Crystal record: Ca2AgAu3Ge2S8 (P2)

Ca2AgAu3Ge2S8 was derived from CaAg2GeS4 (I222; itself a constructed crystal) by replacing 75% of the Ag by Au in an ordered pattern.

Method
The geometry is from r2SCAN (VASP, 500 eV cutoff) under symmetry constraints. Single-point runs followed with the hybrid HSE06 (VASP).

Computing times, on virtual CPUs of a shared Intel Xeon server
Method | k-points | One run
r2SCAN (VASP) | 4×4×4 | 3.8 min on 6 CPUs
r2SCAN+rVV10 (VASP) | 4×4×4 | 8.9 min on 2 CPUs
SCAN+rVV10 (VASP) | 4×4×4 | 5.2 min on 4 CPUs
sX-LDA (VASP) | 2×2×2 | 4.2 min on 16 CPUs
HSE06 (VASP) | 2×2×2 | 2.8 min on 16 CPUs
One run is the wall time to compute the 16-atom cell from scratch, at fixed geometry with those k-points, plus any analysis of its bands, orbitals and charges, which differs between methods.

The cell's proportions changed by 24% as it relaxed. A machine-learned potential finds that this structure, once disturbed, distorts and gains at least 23 meV per atom. The formation energy's elemental references include the S8 molecule.

Properties
Property | Method and value
Band gap (eV) | r2SCAN gives 1.25, HSE06 gives 1.83
Formation energy (eV/atom) | r2SCAN gives −0.781
Volume per atom (Å³) | r2SCAN gives 23.63
Harmonic-mean electron mass (m_e) | r2SCAN gives 0.333

In r2SCAN the gap is direct in this ordered cell; the valence edge is mainly Au d, S p and Au s. PBEsol in the program VASP disagrees on the band gap, giving 0.66 eV.

Stability
At 0 K, the machine-learned potential PET-OMAD-S finds it unstable, with imaginary vibration at the zone centre (down to 70i cm⁻¹).

Structure
data_Ca2AgAu3Ge2S8
_symmetry_space_group_name_H-M 'P2'
_symmetry_Int_Tables_number 3
_cell_length_a 6.416
_cell_length_b 7.008
_cell_length_c 8.411
_cell_angle_alpha 90
_cell_angle_beta 91.94
_cell_angle_gamma 90
loop_
_atom_site_label
_atom_site_fract_x
_atom_site_fract_y
_atom_site_fract_z
S1 0.1947 0.8072 0.6565
S2 0.7037 0.3101 0.1517
S3 0.3085 0.6937 0.1533
S4 0.1934 0.1898 0.3492
Ca1 0.5 0.0005 0
Ca2 0 0.4985 0.5
Ge1 0 0.9961 0.5
Ge2 0.5 0.5027 0
Au1 0 0.7134 0
Au2 0.5 0.2085 0.5
Au3 0 0.2911 0
Ag1 0.5 0.7875 0.5